Relaxed structures: P-3m1 PtSe2(0001) on Pm-3m TbMg(110)

10 cells of PtSe2(0001) on 6 of TbMg(110), with [1-100] along [1-11]; the film is strained by +1.6% and −0.5% in the plane and −0.7% along its normal. The learned potential PET-MAD placed the film on the substrate, for up to three pairs of terminations. DFT then relaxed up to 6 Å on each side of the interface, with the rest of the substrate held and the rest of the film rigid, and the same atoms of each slab alone.

The interface (30 Mg, 30 Pt, 60 Se and 30 Tb atoms), relaxed in r2SCAN+rVV10:
150
Lattice="3.7885 5.3577 0 -15.154 10.7155 0 0 0 40.32" pbc="T T F"
Mg -1.896 2.669 7.136
Mg -9.473 8.027 7.136
Mg -5.684 8.027 7.136
Mg -1.896 8.027 7.136
Mg -13.261 13.385 7.136
Mg -9.473 13.385 7.136
Tb -3.789 5.347 7.294
Tb -0.001 5.347 7.294
Tb -11.366 10.705 7.294
Tb -7.578 10.705 7.294
Tb -3.789 10.705 7.294
Tb -11.366 16.063 7.294
Tb -0.005 2.677 9.81
Tb -7.582 8.035 9.81
Tb -3.793 8.035 9.81
Tb -0.005 8.035 9.81
Tb -11.37 13.393 9.81
Tb -7.582 13.393 9.81
Mg -5.683 5.358 9.896
Mg -1.894 5.358 9.896
Mg 1.894 5.358 9.896
Mg -13.26 10.715 9.896
Mg -9.472 10.715 9.896
Mg -5.683 10.715 9.896
Tb 0 0 12.53
Mg -1.894 2.679 12.53
Mg 1.894 2.679 12.53
Tb -7.577 5.358 12.53
Tb -3.788 5.358 12.53
Tb 0 5.358 12.53
Mg -9.471 8.037 12.53
Mg -5.683 8.037 12.53
Mg -1.894 8.037 12.53
Tb -11.366 10.716 12.53
Tb -7.577 10.716 12.53
Mg -9.471 13.394 12.53
Tb 0.043 7.905 15.017
Tb -11.402 13.245 14.993
Tb -0.036 2.806 15.131
Tb -7.458 8.027 15.138
Tb -3.766 8.222 15.199
Mg -13.572 10.69 15.241
Mg -2.005 5.404 15.321
Tb -11.388 8.157 15.322
Mg -5.498 5.404 15.432
Mg 2.014 5.366 15.361
Mg -9.286 10.715 15.377
Mg -5.698 10.839 15.524
Mg 2.15 3.144 17.517
Mg -1.33 8.426 17.565
Tb -11.65 10.968 17.628
Mg -2.234 2.968 17.744
Mg -10.095 13.878 17.692
Mg -9.009 7.767 17.887
Mg -5.979 8.587 17.967
Tb -0.022 5.196 18.129
Tb -3.53 6.305 18.179
Tb -0.049 0.784 18.279
Se -11.434 8.34 18.284
Tb -7.076 5.214 18.502
Tb -8.409 11.161 18.879
Se -5.732 10.906 19.606
Se 1.065 2.872 19.824
Se 1.466 6.61 19.89
Se -2.183 4.697 19.966
Se -1.911 8.442 20.087
Se -5.432 6.839 20.158
Se -10.66 14.878 20.196
Se -11.194 11.179 20.366
Se -8.46 8.847 20.471
Pt -0.392 0.736 21.544
Pt -3.427 2.93 21.489
Pt -0.093 4.507 21.454
Pt -3.171 6.641 21.507
Pt -12.128 13.192 21.547
Pt -6.554 4.969 21.597
Pt -9.811 7.158 21.718
Pt -6.273 8.707 21.707
Pt -12.434 9.346 21.743
Pt -9.125 10.976 21.71
Se 1.992 4.356 22.747
Se -0.952 6.472 22.666
Se -1.305 2.663 22.75
Se -4.086 8.634 22.758
Se -13.462 11.482 22.804
Se -4.237 4.832 22.862
Se -7.544 6.738 22.873
Se -7.059 10.709 22.945
Se -9.946 12.962 22.884
Se -10.509 9.016 23.133
Se 0.825 2.531 25.357
Se -2.206 4.674 25.357
Se 1.204 6.281 25.357
Se -5.237 6.817 25.357
Se -1.827 8.424 25.357
Se -8.268 8.96 25.357
Se -4.858 10.567 25.357
Se -11.298 11.103 25.357
Se -7.889 12.71 25.357
Se -10.919 14.853 25.357
Pt -0.432 0.754 26.65
Pt -3.463 2.897 26.65
Pt -0.054 4.505 26.65
Pt -6.494 5.04 26.65
Pt -3.084 6.648 26.65
Pt -9.525 7.184 26.65
Pt -6.115 8.791 26.65
Pt -12.556 9.327 26.65
Pt -9.146 10.934 26.65
Pt -12.177 13.077 26.65
Se -1.31 2.727 27.94
Se 2.1 4.335 27.94
Se -4.34 4.87 27.94
Se -0.931 6.478 27.94
Se -7.371 7.014 27.94
Se -3.962 8.621 27.94
Se -10.402 9.157 27.94
Se -6.992 10.764 27.94
Se -13.433 11.3 27.94
Se -10.023 12.907 27.94
Se 0.863 2.574 30.632
Se -2.167 4.717 30.632
Se 1.242 6.324 30.632
Se -5.198 6.86 30.632
Se -1.788 8.467 30.632
Se -8.229 9.003 30.632
Se -4.819 10.61 30.632
Se -11.26 11.146 30.632
Se -7.85 12.753 30.632
Se -10.881 14.896 30.632
Pt -0.391 0.799 31.909
Pt -3.422 2.942 31.909
Pt -0.012 4.55 31.909
Pt -6.452 5.085 31.909
Pt -3.043 6.693 31.909
Pt -9.483 7.229 31.909
Pt -6.074 8.836 31.909
Pt -12.514 9.372 31.909
Pt -9.104 10.979 31.909
Pt -12.135 13.122 31.909
Se -1.268 2.774 33.204
Se 2.142 4.381 33.204
Se -4.299 4.917 33.204
Se -0.889 6.524 33.204
Se -7.329 7.06 33.204
Se -3.92 8.667 33.204
Se -10.36 9.203 33.204
Se -6.951 10.81 33.204
Se -13.391 11.346 33.204
Se -9.981 12.953 33.204

The strained slab of P-3m1 PtSe2(0001) alone (30 Pt and 60 Se atoms), relaxed in r2SCAN+rVV10:
90
Lattice="3.7885 5.3577 0 -15.154 10.7155 0 0 0 26.88" pbc="T T F"
Se 0.855 2.571 6.886
Se -2.177 4.715 6.887
Se 1.233 6.321 6.886
Se -5.208 6.858 6.886
Se -1.798 8.465 6.885
Se -8.238 9.001 6.886
Se -4.829 10.608 6.885
Se -11.269 11.143 6.885
Se -7.86 12.751 6.886
Se -10.89 14.893 6.886
Pt -0.4 0.796 8.182
Pt -3.432 2.938 8.183
Pt -0.022 4.545 8.183
Pt -6.464 5.082 8.183
Pt -3.053 6.69 8.182
Pt -9.493 7.226 8.182
Pt -6.084 8.834 8.182
Pt -12.524 9.368 8.182
Pt -9.115 10.975 8.182
Pt -12.145 13.118 8.182
Se -1.279 2.769 9.459
Se 2.132 4.377 9.459
Se -4.309 4.913 9.458
Se -0.9 6.52 9.459
Se -7.339 7.057 9.459
Se -3.93 8.663 9.46
Se -10.37 9.199 9.46
Se -6.961 10.807 9.459
Se -13.401 11.342 9.459
Se -9.991 12.95 9.459
Se 0.89 2.631 12.148
Se -2.141 4.774 12.148
Se 1.268 6.381 12.148
Se -5.172 6.917 12.148
Se -1.762 8.524 12.148
Se -8.203 9.06 12.148
Se -4.793 10.667 12.148
Se -11.234 11.203 12.148
Se -7.824 12.811 12.148
Se -10.855 14.954 12.148
Pt -0.368 0.855 13.441
Pt -3.399 2.998 13.441
Pt 0.011 4.605 13.441
Pt -6.429 5.141 13.441
Pt -3.02 6.748 13.441
Pt -9.46 7.284 13.441
Pt -6.05 8.891 13.441
Pt -12.491 9.427 13.441
Pt -9.081 11.034 13.441
Pt -12.112 13.177 13.441
Se -1.245 2.828 14.732
Se 2.165 4.435 14.732
Se -4.276 4.971 14.732
Se -0.866 6.578 14.732
Se -7.307 7.114 14.732
Se -3.897 8.721 14.732
Se -10.337 9.257 14.732
Se -6.928 10.864 14.732
Se -13.368 11.4 14.732
Se -9.959 13.007 14.732
Se 0.928 2.674 17.423
Se -2.103 4.817 17.423
Se 1.307 6.424 17.423
Se -5.133 6.96 17.423
Se -1.724 8.568 17.423
Se -8.164 9.103 17.423
Se -4.755 10.711 17.423
Se -11.195 11.246 17.423
Se -7.785 12.854 17.423
Se -10.816 14.997 17.423
Pt -0.326 0.9 18.7
Pt -3.357 3.043 18.7
Pt 0.053 4.65 18.7
Pt -6.388 5.186 18.7
Pt -2.978 6.793 18.7
Pt -9.419 7.329 18.7
Pt -6.009 8.936 18.7
Pt -12.449 9.472 18.7
Pt -9.04 11.079 18.7
Pt -12.071 13.222 18.7
Se -1.203 2.874 19.995
Se 2.207 4.481 19.995
Se -4.234 5.017 19.995
Se -0.824 6.624 19.995
Se -7.265 7.16 19.995
Se -3.855 8.767 19.995
Se -10.296 9.303 19.995
Se -6.886 10.911 19.995
Se -13.326 11.446 19.995
Se -9.917 13.054 19.995
